Relaxed point defects in BiNbO4 (Pnna)

Each is one defect in a periodic cell, named by the atoms that it adds and removes. Nearby atoms may have rearranged, and its site needn't be the most stable one. Unless it was free, the lattice is the bulk crystal's, which may come from another functional.

One interstitial S atom (Bi16Nb16O64S, charge +4), loosely relaxed in r2SCAN:
97
Lattice="11.4203 0 0 5.7101 0 -10.0313 0 11.728 0" pbc="T T T"
O 7.875 3.516 -10.006
O 9.316 8 -10.024
O 12.204 8.134 -9.999
O 14.911 7.87 -9.798
O 14.745 1.185 -9.656
O 10.743 3.545 -9.706
O 10.982 10.538 -9.698
O 16.634 10.491 -9.726
O 9.046 0.975 -9.574
Bi 12.851 0.03 -8.968
Bi 13.338 6.369 -8.987
Bi 7.009 11.54 -8.938
Nb 15.109 2.984 -8.771
S 10.884 4.796 -8.808
Nb 10.524 8.823 -8.796
Nb 16.206 8.824 -8.751
Nb 9.085 2.555 -8.598
Bi 7.1 6.053 -8.593
O 9.491 4.751 -8.099
O 14.883 4.831 -8.049
O 5.344 7.109 -7.834
O 11.063 7.182 -7.825
O 11.864 4.534 -7.651
O 13.458 2.276 -7.639
O 6.508 9.516 -7.629
O 12.209 9.606 -7.553
O 7.646 2.226 -7.491
O 4.868 2.306 -7.498
O 9.319 9.524 -7.544
O 15.072 9.532 -7.467
O 10.502 2.142 -7.405
O 6.244 4.768 -7.08
O 13.881 7.108 -7.087
O 8.192 7.028 -7.023
Bi 4.287 5.887 -6.364
Nb 12.242 2.837 -6.298
Nb 7.648 8.865 -6.25
Nb 13.339 8.862 -6.259
Bi 4.254 0.032 -6.133
Nb 6.379 3.052 -6.101
Bi 10.124 6.453 -6.081
Bi 10.021 11.652 -6.134
O 11.945 1.132 -5.446
O 6.115 1.184 -5.423
O 13.8 10.55 -5.358
O 8.077 10.592 -5.447
O 12.034 8.01 -5.155
O 4.834 3.672 -5.065
O 10.675 3.703 -5.125
O 13.416 3.711 -5.142
O 9.355 8.214 -5.051
O 3.543 8.099 -4.973
O 6.444 8.156 -5.025
O 7.728 3.591 -4.943
O 9.031 1.18 -4.682
O 3.281 1.179 -4.611
O 5.212 10.597 -4.597
O 10.951 10.61 -4.496
Bi 7.141 0.081 -3.919
Nb 9.502 2.943 -3.865
Bi 12.859 0.026 -3.834
Nb 4.789 8.829 -3.805
Nb 3.629 2.908 -3.682
Bi 12.85 5.799 -3.716
Nb 10.628 8.837 -3.651
Bi 7.149 5.859 -3.566
O 3.296 4.749 -3.038
O 9.044 4.679 -2.957
O 10.923 6.974 -3.021
O 5.28 7.074 -2.928
O 7.847 2.188 -2.567
O 10.664 2.228 -2.564
O 2.027 2.284 -2.602
O 12.264 9.423 -2.59
O 4.896 2.338 -2.468
O 6.484 9.558 -2.541
O 9.389 9.39 -2.38
O 3.69 9.493 -2.402
O 2.389 7.035 -2.188
O 6.137 4.681 -2.076
O 11.945 4.69 -2.112
O 8.094 7.001 -2.003
Bi 4.225 5.944 -1.496
Bi 10.065 5.775 -1.444
Nb 6.687 2.9 -1.32
Nb 7.66 8.851 -1.323
Bi 9.968 0.098 -1.183
Nb 0.836 2.924 -1.203
Nb 1.995 8.716 -1.236
Bi 4.279 11.593 -1.199
O 0.482 1.089 -0.499
O 6.167 1.161 -0.505
O 2.383 10.49 -0.415
O 8.149 10.531 -0.396
O 10.659 3.574 -0.092
O 7.833 3.694 -0.075
O 0.734 8.014 -0.012

One interstitial S atom (Bi16Nb16O64S, charge -1, atomic moments summing to 0.8 μB), loosely relaxed in r2SCAN:
97
Lattice="11.4203 0 0 5.7101 0 -10.0313 0 11.728 0" pbc="T T T"
O 13.342 3.617 -9.924
O 7.594 3.522 -9.825
O 16.667 10.498 -9.74
O 10.983 10.55 -9.697
O 9.031 1.056 -9.567
O 14.734 1.15 -9.572
S 10.137 5.052 -9.033
Bi 7.123 11.643 -8.926
Bi 12.812 11.696 -8.92
Nb 15.13 2.961 -8.769
Nb 10.56 8.807 -8.798
Nb 16.243 8.801 -8.803
Nb 9.222 2.823 -8.612
Bi 7.073 5.821 -8.606
Bi 12.829 5.91 -8.625
O 14.734 4.745 -7.955
O 5.244 7.041 -7.923
O 11.08 7.234 -7.74
O 6.545 9.462 -7.661
O 4.998 2.335 -7.554
O 9.367 9.605 -7.556
O 12.25 9.63 -7.615
O 15.083 9.576 -7.565
O 7.79 1.834 -7.471
O 10.652 2.343 -7.493
O 13.537 2.268 -7.46
O 8.335 4.195 -7.273
O 8.141 7.024 -7.19
O 13.861 7.133 -7.162
O 5.997 4.777 -7.049
O 12.061 4.825 -6.885
Bi 9.944 5.796 -6.446
Bi 4.212 5.922 -6.386
Nb 6.706 3.056 -6.342
Nb 7.749 8.827 -6.346
Nb 13.395 8.859 -6.313
Bi 9.956 0.014 -6.161
Bi 4.299 0.132 -6.178
Nb 12.294 2.959 -6.243
O 6.164 1.238 -5.473
O 8.095 10.609 -5.474
O 13.816 10.635 -5.477
O 11.835 1.184 -5.416
O 4.921 3.605 -5.091
O 9.385 8.097 -5.113
O 3.676 8.213 -5.146
O 6.539 8.211 -5.088
O 10.563 3.66 -5.03
O 12.24 8.168 -5.016
O 7.646 3.562 -4.792
O 13.413 3.557 -4.845
O 5.239 10.656 -4.652
O 3.278 1.193 -4.631
O 9.012 1.179 -4.609
O 10.935 10.581 -4.63
Bi 12.826 0.008 -3.934
Bi 7.112 0.102 -3.949
Nb 4.873 8.87 -3.862
Nb 3.776 2.942 -3.789
Nb 10.555 8.79 -3.801
Nb 9.434 2.918 -3.718
Bi 7.215 5.817 -3.661
Bi 12.809 5.777 -3.693
O 5.319 7.025 -3.201
O 3.309 4.714 -3
O 10.94 6.994 -2.987
O 9.046 4.677 -2.853
O 5.012 2.143 -2.609
O 6.519 9.483 -2.566
O 12.2 9.498 -2.567
O 10.696 2.196 -2.524
O 3.691 9.428 -2.514
O 9.362 9.449 -2.505
O 2.164 2.218 -2.396
O 7.849 2.18 -2.425
O 6.181 4.679 -2.162
O 2.372 7.059 -2.242
O 11.924 4.694 -2.076
O 8.105 6.994 -2.086
Bi 4.289 6.042 -1.611
Bi 10.028 5.9 -1.368
Nb 6.55 2.918 -1.258
Nb 1.965 8.782 -1.296
Nb 7.692 8.788 -1.283
Bi 4.275 0.023 -1.151
Nb 0.863 2.886 -1.245
Bi 9.948 0.026 -1.124
O 6.163 1.115 -0.463
O 2.401 10.535 -0.477
O 0.412 1.126 -0.409
O 8.103 10.542 -0.398
O 4.69 3.335 -0.232
O 10.513 3.632 -0.108
O 0.784 8.012 -0.051
O 3.649 8.079 -0.026
O 6.479 8.072 -0.016
O 9.343 8.062 -0.037

One interstitial S atom (Bi16Nb16O64S, charge +1, atomic moments summing to 0.8 μB), loosely relaxed in r2SCAN:
97
Lattice="11.4203 0 0 5.7101 0 -10.0313 0 11.728 0" pbc="T T T"
O 13.41 3.629 -9.944
O 7.741 3.6 -9.836
O 10.975 10.542 -9.695
O 16.663 10.518 -9.719
O 14.746 1.152 -9.574
O 9 1.066 -9.487
S 10.545 4.744 -9.348
Bi 7.076 11.626 -8.895
Bi 12.844 11.697 -8.941
Nb 15.162 2.954 -8.755
Nb 10.559 8.774 -8.837
Nb 16.234 8.805 -8.792
Bi 12.989 5.943 -8.669
Bi 7.062 5.857 -8.566
Nb 9.142 2.795 -8.495
O 10.896 6.957 -8.006
O 14.757 4.719 -7.895
O 5.239 7.035 -7.914
O 6.564 9.452 -7.683
O 12.221 9.438 -7.632
O 9.393 9.521 -7.575
O 13.549 2.219 -7.485
O 4.989 2.318 -7.511
O 10.643 2.336 -7.49
O 15.071 9.554 -7.547
O 7.767 1.915 -7.393
O 8.503 4.361 -7.283
O 8.156 7.022 -7.155
O 11.936 4.756 -7.1
O 13.833 7.073 -7.055
O 6.033 4.768 -7.031
Nb 12.334 2.964 -6.275
Bi 4.236 5.928 -6.33
Bi 9.962 5.877 -6.344
Nb 7.735 8.823 -6.33
Nb 13.411 8.861 -6.274
Bi 9.995 0.012 -6.176
Bi 4.284 0.184 -6.164
Nb 6.662 3.078 -6.226
O 8.107 10.624 -5.516
O 13.785 10.664 -5.486
O 11.844 1.225 -5.424
O 6.142 1.275 -5.412
O 9.386 8.113 -5.106
O 3.677 8.215 -5.104
O 6.513 8.203 -5.094
O 4.958 3.647 -5.044
O 10.647 3.73 -5.022
O 12.228 8.149 -5.008
O 13.479 3.649 -4.95
O 7.703 3.57 -4.764
O 5.256 10.677 -4.667
O 3.291 1.235 -4.593
O 9.057 1.202 -4.64
O 10.953 10.597 -4.638
Bi 7.151 0.062 -3.96
Bi 12.816 0.025 -3.922
Nb 10.565 8.805 -3.791
Nb 4.869 8.93 -3.843
Nb 9.535 2.925 -3.746
Nb 3.784 2.973 -3.74
Bi 12.799 5.8 -3.702
Bi 7.213 5.806 -3.601
O 5.334 7.081 -3.119
O 3.32 4.765 -3.003
O 10.949 7.014 -2.973
O 9.072 4.657 -2.842
O 5.048 2.234 -2.554
O 6.55 9.514 -2.605
O 12.207 9.55 -2.588
O 10.789 2.226 -2.541
O 3.692 9.524 -2.51
O 9.38 9.475 -2.501
O 7.985 2.114 -2.411
O 2.205 2.29 -2.388
O 2.377 7.122 -2.293
O 6.198 4.676 -2.092
O 8.145 7.009 -2.09
O 11.959 4.722 -2.043
Bi 4.227 6.157 -1.613
Bi 10.053 5.902 -1.362
Nb 6.695 2.877 -1.324
Nb 1.941 8.819 -1.293
Nb 7.704 8.8 -1.304
Nb 0.908 2.924 -1.207
Bi 4.247 0.04 -1.097
Bi 9.971 0.043 -1.132
O 0.447 1.164 -0.393
O 6.18 1.155 -0.44
O 2.382 10.549 -0.434
O 8.115 10.563 -0.434
O 4.808 3.36 -0.1
O 10.592 3.64 -0.057
O 0.757 8.025 -0.081
O 3.641 8.077 -0.115
O 6.473 8.073 -0.066
O 9.321 8.068 -0.008

One interstitial S atom (Bi16Nb16O64S, charge +3, atomic moments summing to 0.8 μB), loosely relaxed in r2SCAN:
97
Lattice="11.4203 0 0 5.7101 0 -10.0313 0 11.728 0" pbc="T T T"
O 6.529 8.086 -9.959
O 15.014 7.98 -9.929
O 12.294 8.161 -9.931
O 14.801 1.176 -9.661
O 16.692 10.535 -9.676
O 9.068 1.113 -9.556
O 10.844 3.556 -9.639
O 11.01 10.578 -9.63
Bi 13.531 6.427 -9.126
Bi 12.906 0.012 -8.96
S 11.217 4.857 -8.92
Bi 7.111 11.613 -8.925
Nb 15.127 2.971 -8.769
Nb 10.525 8.805 -8.779
Nb 16.274 8.842 -8.735
Bi 7.058 5.892 -8.625
Nb 9.054 2.743 -8.473
O 14.83 4.786 -8.026
O 8.99 4.682 -7.906
O 5.252 7.073 -7.864
O 10.91 7.132 -7.831
O 13.378 2.283 -7.722
O 7.537 2.168 -7.556
O 9.249 9.526 -7.607
O 11.765 4.584 -7.502
O 6.437 9.546 -7.502
O 15.027 9.542 -7.537
O 12.141 9.567 -7.48
O 4.794 2.282 -7.411
O 10.435 2.188 -7.306
O 6.152 4.737 -7.061
O 8.045 7.04 -7.103
O 13.827 7.091 -7.14
Bi 4.235 5.892 -6.361
Nb 12.259 2.816 -6.287
Bi 9.844 6.098 -6.322
Nb 13.376 8.849 -6.274
Nb 7.656 8.845 -6.236
Bi 10.051 11.643 -6.159
Bi 4.309 0.023 -6.135
Nb 6.386 3.028 -6.085
O 12.007 1.096 -5.463
O 6.17 1.164 -5.394
O 8.158 10.564 -5.425
O 13.872 10.552 -5.388
O 13.49 3.658 -5.18
O 9.418 8.12 -5.158
O 3.668 8.07 -5.095
O 4.913 3.649 -4.954
O 7.819 3.588 -5.049
O 10.744 3.675 -5.04
O 12.24 8.097 -4.968
O 6.545 8.113 -4.926
O 9.087 1.152 -4.664
O 3.355 1.154 -4.575
O 5.297 10.561 -4.633
O 10.998 10.578 -4.547
Bi 7.194 0.032 -3.906
Nb 9.5 2.927 -3.847
Nb 4.784 8.84 -3.802
Nb 10.589 8.787 -3.778
Bi 12.915 11.685 -3.843
Nb 3.619 2.914 -3.658
Bi 12.803 5.852 -3.743
Bi 7.067 5.883 -3.539
O 9.001 4.673 -2.977
O 3.248 4.753 -3.035
O 10.912 6.971 -3.018
O 5.215 7.075 -2.893
O 7.763 2.201 -2.661
O 1.976 2.261 -2.65
O 3.567 9.531 -2.558
O 10.59 2.232 -2.472
O 9.309 9.384 -2.523
O 6.409 9.541 -2.486
O 12.147 9.461 -2.495
O 4.823 2.356 -2.354
O 2.323 7.045 -2.183
O 11.904 4.68 -2.149
O 6.098 4.697 -2.019
O 8.053 6.99 -1.996
Bi 10.058 5.751 -1.486
Bi 4.126 5.964 -1.462
Nb 6.683 2.911 -1.338
Nb 7.686 8.881 -1.345
Bi 10.049 0.07 -1.171
Nb 0.857 2.935 -1.218
Nb 1.967 8.785 -1.25
Bi 4.316 11.716 -1.1
O 0.527 1.116 -0.468
O 6.224 1.179 -0.467
O 8.171 10.571 -0.46
O 2.427 10.54 -0.426
O 2.202 3.558 -0.064
O 7.911 3.667 -0.147
O 3.703 8.065 -0.116
O 10.73 3.599 -0.005

One interstitial Al atom (AlBi16Nb16O64, charge +3), loosely relaxed in r2SCAN:
97
Lattice="11.4203 0 0 5.7101 0 -10.0313 0 11.728 0" pbc="T T T"
O 12.273 8.095 -9.963
O 6.577 8.167 -9.998
O 7.573 3.597 -9.907
O 16.356 3.589 -9.918
O 14.663 1.158 -9.661
O 10.98 10.547 -9.664
O 9.075 1.149 -9.626
O 16.757 10.609 -9.519
Bi 12.818 11.696 -8.932
Al 6.227 2.913 -8.789
Nb 9.439 2.926 -8.779
Nb 14.843 2.937 -8.78
Nb 10.549 8.794 -8.795
Nb 16.311 8.792 -8.788
Bi 7.301 11.604 -8.848
Bi 7.252 5.976 -8.72
Bi 12.769 5.899 -8.648
O 9.053 4.712 -7.983
O 5.304 6.972 -8.012
O 14.646 4.706 -7.936
O 10.949 7.038 -7.897
O 7.571 2.221 -7.688
O 4.92 2.255 -7.653
O 13.406 2.208 -7.578
O 9.322 9.49 -7.555
O 6.214 4.439 -7.495
O 6.505 9.425 -7.472
O 12.207 9.493 -7.526
O 15.097 9.456 -7.512
O 10.541 2.252 -7.429
O 11.862 4.691 -7.094
O 13.843 7.017 -7.14
O 8.088 6.97 -7.034
Bi 4.266 5.908 -6.493
Bi 9.969 5.858 -6.381
Nb 13.423 8.791 -6.297
Nb 12.241 2.951 -6.218
Nb 7.747 8.787 -6.227
Bi 4.333 11.656 -6.17
Bi 10.04 0.014 -6.12
Nb 6.583 2.943 -6.072
O 11.916 1.14 -5.433
O 6.26 1.162 -5.422
O 13.914 10.538 -5.446
O 8.182 10.55 -5.392
O 5.008 3.668 -5.094
O 7.921 3.688 -5.067
O 3.733 8.032 -5.088
O 9.457 8.066 -5.09
O 13.531 3.593 -5.027
O 12.313 8.072 -4.955
O 10.701 3.593 -4.942
O 6.605 8.091 -4.89
O 3.375 1.168 -4.67
O 9.075 1.171 -4.572
O 11.045 10.54 -4.646
O 5.325 10.556 -4.625
Bi 7.201 11.659 -3.855
Bi 12.899 11.653 -3.936
Nb 3.74 2.927 -3.82
Nb 4.871 8.782 -3.794
Nb 10.573 8.81 -3.763
Nb 9.446 2.935 -3.705
Bi 12.856 5.95 -3.694
Bi 7.148 5.939 -3.606
O 3.333 4.683 -2.982
O 9.055 4.681 -2.878
O 5.298 7.044 -2.881
O 10.995 7.027 -2.911
O 7.752 2.265 -2.603
O 12.229 9.499 -2.553
O 2.146 2.181 -2.541
O 4.931 2.241 -2.543
O 3.664 9.488 -2.538
O 6.517 9.524 -2.493
O 9.353 9.513 -2.536
O 10.659 2.171 -2.39
O 6.153 4.702 -2.124
O 11.928 4.686 -2.132
O 2.415 7.018 -2.136
O 8.148 7.027 -2.072
Nb 0.849 2.929 -1.474
Bi 4.278 5.848 -1.418
Bi 9.995 5.93 -1.365
Nb 6.534 2.922 -1.326
Nb 2.028 8.806 -1.306
Bi 4.311 0.003 -1.165
Nb 7.71 8.812 -1.24
Bi 10.05 11.704 -1.02
O 6.192 1.152 -0.461
O 2.427 10.599 -0.503
O 8.189 10.549 -0.385
O 0.498 1.377 -0.053
O 4.885 3.582 -0.062
O 3.682 8.075 -0.058
O 9.453 8.109 -0.083
O 7.758 3.661 -0.047

One interstitial Al atom (AlBi16Nb16O64, charge +1), loosely relaxed in r2SCAN:
97
Lattice="11.4203 0 0 5.7101 0 -10.0313 0 11.728 0" pbc="T T T"
O 13.426 3.668 -10.028
O 16.352 3.598 -9.883
O 12.302 8.154 -9.942
O 7.528 3.561 -9.828
O 14.647 1.177 -9.699
O 11.002 10.587 -9.656
O 9.036 1.166 -9.598
O 16.728 10.62 -9.576
Bi 7.453 6.002 -9.112
Bi 12.826 11.702 -8.935
Nb 9.428 2.923 -8.761
Nb 14.807 2.906 -8.753
Nb 10.577 8.84 -8.785
Nb 16.282 8.793 -8.765
Bi 7.194 11.645 -8.849
Al 6.187 3.105 -8.654
Bi 12.785 5.905 -8.657
O 14.659 4.72 -7.953
O 10.908 7.005 -7.993
O 8.978 4.647 -7.903
O 5.192 7.096 -7.947
O 4.885 2.227 -7.657
O 7.505 2.257 -7.645
O 6.517 9.509 -7.574
O 15.031 9.511 -7.552
O 9.355 9.57 -7.563
O 13.415 2.214 -7.525
O 12.188 9.486 -7.509
O 10.556 2.253 -7.432
O 6.112 4.41 -7.306
O 8.156 7.065 -7.26
O 11.854 4.702 -7.105
O 13.797 7.017 -7.114
Bi 4.322 5.87 -6.517
Bi 9.919 5.888 -6.438
Nb 7.726 8.763 -6.337
Nb 13.429 8.786 -6.28
Nb 12.209 2.986 -6.168
Bi 10.006 0.011 -6.137
Bi 4.291 11.724 -6.116
Nb 6.557 2.963 -5.997
O 8.155 10.551 -5.452
O 6.194 1.155 -5.387
O 11.893 1.171 -5.407
O 13.863 10.565 -5.435
O 3.689 8.078 -5.108
O 9.402 8.073 -5.099
O 4.975 3.647 -4.985
O 10.671 3.627 -4.959
O 13.508 3.621 -4.978
O 7.883 3.731 -4.968
O 6.55 8.122 -5.028
O 12.28 8.084 -4.942
O 11.008 10.546 -4.654
O 3.335 1.189 -4.585
O 9.042 1.198 -4.612
O 5.313 10.561 -4.636
Bi 7.171 11.597 -3.883
Bi 12.883 11.688 -3.918
Nb 4.84 8.757 -3.783
Nb 10.551 8.803 -3.796
Nb 3.697 2.986 -3.698
Nb 9.398 2.956 -3.703
Bi 7.104 5.968 -3.587
Bi 12.863 5.951 -3.632
O 5.3 7.082 -2.963
O 10.985 7.043 -2.888
O 3.295 4.676 -2.81
O 9.096 4.685 -2.844
O 9.333 9.526 -2.57
O 3.627 9.592 -2.564
O 2.105 2.185 -2.48
O 4.896 2.211 -2.461
O 7.786 2.228 -2.549
O 6.522 9.512 -2.532
O 12.175 9.55 -2.537
O 10.651 2.205 -2.42
O 6.22 4.617 -2.208
O 2.473 7.125 -2.204
O 11.946 4.738 -2.018
O 8.128 7.018 -2.044
Nb 12.207 2.907 -1.406
Nb 6.528 2.951 -1.339
Bi 10.006 5.937 -1.312
Nb 7.718 8.818 -1.253
Nb 2.024 8.89 -1.332
Bi 4.304 0.046 -1.144
Bi 4.148 5.947 -1.121
Bi 10.031 11.712 -1.064
O 2.404 10.631 -0.465
O 6.159 1.175 -0.407
O 8.164 10.578 -0.426
O 0.451 1.315 -0.166
O 3.741 8.205 -0.12
O 9.462 8.15 -0.133
O 4.844 3.647 -0.041
O 0.895 8.128 -0.001

One interstitial Al atom (AlBi16Nb16O64, charge +2, atomic moments summing to 0.9 μB), loosely relaxed in r2SCAN:
97
Lattice="11.4203 0 0 5.7101 0 -10.0313 0 11.728 0" pbc="T T T"
O 12.228 8.125 -9.992
O 6.534 8.19 -10.019
O 7.561 3.632 -9.872
O 16.342 3.589 -9.946
O 10.952 10.566 -9.651
O 9.053 1.154 -9.612
O 14.664 1.153 -9.635
O 16.728 10.62 -9.528
Bi 12.796 11.706 -8.916
Nb 14.773 2.941 -8.781
Al 6.197 2.965 -8.775
Nb 9.389 2.952 -8.784
Nb 10.529 8.808 -8.784
Nb 16.287 8.81 -8.78
Bi 7.27 11.648 -8.838
Bi 12.786 5.912 -8.657
Bi 7.257 5.99 -8.721
O 9.049 4.748 -7.967
O 14.663 4.748 -7.961
O 5.302 7.002 -8.01
O 10.95 7.063 -7.897
O 7.55 2.244 -7.689
O 13.407 2.226 -7.555
O 4.912 2.303 -7.628
O 6.189 4.491 -7.493
O 6.5 9.442 -7.485
O 9.322 9.505 -7.522
O 12.208 9.511 -7.539
O 15.092 9.482 -7.484
O 10.511 2.288 -7.429
O 11.864 4.725 -7.113
O 13.842 7.035 -7.13
O 8.087 6.991 -7.024
Bi 4.283 5.894 -6.502
Bi 9.977 5.877 -6.378
Nb 13.405 8.797 -6.289
Nb 12.179 2.987 -6.196
Nb 7.72 8.799 -6.223
Bi 4.284 11.684 -6.16
Bi 10.007 0.032 -6.127
Nb 6.496 2.953 -6.063
O 11.892 1.14 -5.459
O 6.224 1.159 -5.432
O 13.871 10.55 -5.428
O 8.149 10.557 -5.381
O 5.007 3.711 -5.054
O 7.888 3.67 -5.059
O 9.415 8.081 -5.054
O 13.549 3.617 -5.049
O 3.682 8.058 -5.046
O 12.266 8.084 -4.972
O 10.729 3.635 -4.925
O 6.559 8.102 -4.905
O 3.345 1.16 -4.634
O 9.042 1.166 -4.577
O 5.291 10.568 -4.629
O 11.009 10.556 -4.648
Bi 7.157 11.664 -3.855
Bi 12.856 11.689 -3.933
Nb 3.657 2.945 -3.793
Nb 4.85 8.795 -3.782
Nb 10.557 8.823 -3.754
Nb 9.377 2.946 -3.738
Bi 12.849 5.955 -3.674
Bi 7.14 5.936 -3.599
O 3.331 4.744 -2.985
O 9.048 4.728 -2.902
O 5.295 7.073 -2.864
O 10.99 7.057 -2.89
O 4.988 2.255 -2.584
O 12.234 9.528 -2.574
O 2.167 2.247 -2.488
O 10.705 2.162 -2.472
O 7.826 2.27 -2.506
O 3.679 9.515 -2.494
O 9.361 9.542 -2.504
O 6.527 9.56 -2.52
O 6.159 4.739 -2.095
O 11.92 4.73 -2.099
O 2.412 7.056 -2.135
O 8.139 7.058 -2.083
Nb 12.189 2.938 -1.461
Bi 4.277 5.863 -1.405
Bi 9.982 5.924 -1.367
Nb 6.483 2.913 -1.343
Nb 2.008 8.831 -1.301
Bi 4.284 0.017 -1.155
Nb 7.694 8.826 -1.245
Bi 10.021 11.72 -1.028
O 2.399 10.623 -0.493
O 6.166 1.161 -0.436
O 8.156 10.571 -0.387
O 0.476 1.382 -0.055
O 4.844 3.601 -0.065
O 7.718 3.677 -0.012
O 3.636 8.094 -0.023
O 9.4 8.131 -0.049

One interstitial C atom (Bi16CNb16O64, charge +2), loosely relaxed in r2SCAN:
97
Lattice="11.4203 0 0 5.7101 0 -10.0313 0 11.728 0" pbc="T T T"
C 10.618 0.323 -10.02
O 7.774 3.504 -9.975
O 13.416 3.579 -9.966
O 6.484 8.074 -10.024
O 9.338 8.193 -9.987
O 12.152 8.294 -10.006
O 9.515 1.003 -9.555
O 14.78 1.165 -9.619
O 16.694 10.556 -9.638
O 10.955 10.948 -9.294
Bi 7.118 11.566 -8.944
Nb 15.162 2.926 -8.767
Nb 16.236 8.795 -8.767
Nb 9.408 3.001 -8.741
Nb 10.574 8.807 -8.741
Bi 13.116 11.575 -8.689
Bi 7.118 5.904 -8.638
Bi 12.884 5.856 -8.615
O 14.735 4.738 -7.962
O 9.067 4.776 -7.978
O 5.28 7.061 -7.892
O 10.942 7.106 -7.896
O 7.809 2.21 -7.568
O 6.545 9.533 -7.613
O 12.273 9.543 -7.578
O 15.045 9.587 -7.554
O 4.915 2.247 -7.46
O 13.499 2.256 -7.523
O 9.383 9.562 -7.457
O 10.612 2.436 -7.434
O 6.184 4.705 -7.104
O 11.908 4.785 -7.051
O 8.106 7.05 -7.126
O 13.861 7.061 -7.132
Bi 4.293 5.859 -6.397
Bi 9.976 5.917 -6.381
Nb 6.606 2.922 -6.281
Nb 12.307 2.961 -6.269
Nb 7.73 8.844 -6.297
Bi 9.911 0.024 -6.184
Nb 13.415 8.8 -6.244
Bi 4.316 0.029 -6.056
O 11.821 1.182 -5.535
O 6.191 1.181 -5.386
O 8.051 10.603 -5.43
O 13.799 10.587 -5.419
O 9.338 8.089 -5.06
O 3.681 8.164 -5.084
O 4.959 3.647 -5.015
O 7.793 3.616 -4.981
O 13.482 3.693 -4.956
O 12.188 8.08 -5.044
O 6.481 8.185 -5.037
O 10.671 3.666 -4.921
O 3.222 1.251 -4.696
O 10.894 10.544 -4.688
O 9.024 1.17 -4.564
O 5.118 10.703 -4.348
Bi 12.705 0.025 -3.97
Bi 7.167 0.05 -3.824
Nb 3.738 2.947 -3.784
Nb 4.927 8.734 -3.798
Nb 10.549 8.781 -3.783
Nb 9.443 2.931 -3.74
Bi 7.18 5.802 -3.604
Bi 12.844 5.779 -3.632
O 5.255 6.962 -2.963
O 10.934 6.99 -2.957
O 3.314 4.673 -2.874
O 8.977 4.658 -2.835
O 6.569 9.454 -2.59
O 12.251 9.457 -2.608
O 4.89 2.086 -2.518
O 2.049 2.223 -2.538
O 9.383 9.459 -2.477
O 7.709 2.145 -2.438
O 10.592 2.19 -2.424
O 3.738 9.368 -2.411
O 6.151 4.621 -2.125
O 11.876 4.676 -2.083
O 2.407 6.974 -2.071
O 8.064 6.975 -2.016
Bi 3.803 11.593 -1.978
Bi 4.294 5.845 -1.385
Bi 10.002 5.875 -1.368
Nb 0.858 2.893 -1.258
Nb 1.959 8.724 -1.286
Nb 7.722 8.812 -1.271
Bi 10.021 0.042 -1.152
Nb 6.511 2.912 -1.211
O 2.363 10.573 -0.531
O 0.493 1.113 -0.416
O 8.117 10.583 -0.411
O 6.056 1.099 -0.123
O 4.852 3.615 -0.086
O 10.625 3.623 -0.009
O 9.351 8.083 -0.008

One interstitial C atom (Bi16CNb16O64, charge +4), loosely relaxed in r2SCAN:
97
Lattice="11.4203 0 0 5.7101 0 -10.0313 0 11.728 0" pbc="T T T"
O 13.534 3.583 -9.984
O 6.535 8.241 -10.013
O 9.187 7.96 -9.777
O 8.948 1.271 -9.721
O 7.346 3.583 -9.75
O 16.581 3.601 -9.714
O 14.727 1.166 -9.58
O 10.902 10.584 -9.593
O 16.643 10.585 -9.63
C 6.237 3.829 -9.078
Bi 7.139 0.035 -8.985
Bi 7.476 6.483 -8.98
Bi 12.751 11.661 -8.881
Nb 16.254 8.831 -8.8
Nb 9.459 2.946 -8.7
Nb 10.533 8.814 -8.722
Bi 12.843 5.875 -8.627
Nb 14.823 2.79 -8.506
O 5.386 7.013 -8.064
O 9.138 4.755 -8.044
O 6.279 4.328 -7.895
O 14.743 4.703 -7.934
O 11.045 7.089 -7.844
O 10.697 2.216 -7.566
O 12.251 9.525 -7.566
O 7.866 2.159 -7.481
O 6.514 9.511 -7.514
O 4.889 2.156 -7.438
O 13.436 2.183 -7.423
O 9.401 9.508 -7.388
O 15.112 9.46 -7.448
O 11.904 4.696 -7.106
O 13.879 7.027 -7.122
O 8.135 7.072 -7.076
Bi 4.295 6.018 -6.509
Bi 9.991 5.882 -6.403
Nb 6.518 2.724 -6.283
Nb 7.693 8.847 -6.23
Nb 13.378 8.788 -6.25
Nb 12.147 3.01 -6.077
Bi 4.273 11.615 -6.137
Bi 9.963 11.722 -6.099
O 6.24 1.095 -5.399
O 11.85 1.165 -5.407
O 13.851 10.531 -5.405
O 8.129 10.543 -5.313
O 4.981 3.701 -5.185
O 10.551 3.611 -5.074
O 7.715 3.684 -5.08
O 13.47 3.643 -4.951
O 3.647 8.043 -5.022
O 9.321 8.035 -4.962
O 6.485 8.079 -4.981
O 12.204 8.078 -4.991
O 3.331 1.19 -4.67
O 9.008 1.155 -4.555
O 10.984 10.546 -4.623
O 5.255 10.561 -4.548
Nb 3.816 2.956 -3.867
Bi 12.86 11.722 -3.928
Nb 9.161 2.987 -3.839
Nb 4.871 8.749 -3.779
Nb 10.514 8.807 -3.755
Bi 7.129 11.626 -3.771
Bi 7.147 5.936 -3.657
Bi 12.879 5.904 -3.541
O 3.382 4.698 -2.951
O 9.063 4.756 -2.967
O 5.303 7.025 -2.902
O 11.005 7.084 -2.826
O 4.983 2.25 -2.592
O 2.139 2.254 -2.577
O 10.582 2.302 -2.557
O 6.556 9.513 -2.569
O 12.247 9.539 -2.579
O 7.752 2.292 -2.545
O 3.726 9.419 -2.4
O 9.374 9.544 -2.45
O 6.24 4.722 -2.082
O 8.125 7.056 -2.098
O 11.936 4.709 -1.98
O 2.42 7.016 -1.989
Nb 12.13 2.791 -1.586
Bi 4.374 5.795 -1.397
Bi 9.936 5.962 -1.382
Nb 2.044 8.889 -1.366
Nb 6.542 2.953 -1.209
Nb 7.661 8.795 -1.225
Bi 4.283 0.077 -1.137
Bi 9.911 11.692 -1.114
O 0.437 1.148 -0.51
O 6.167 1.155 -0.429
O 2.444 10.592 -0.427
O 8.08 10.55 -0.363
O 4.837 3.587 -0.135
O 6.402 8.116 -0.015
O 9.334 8.084 -0.012
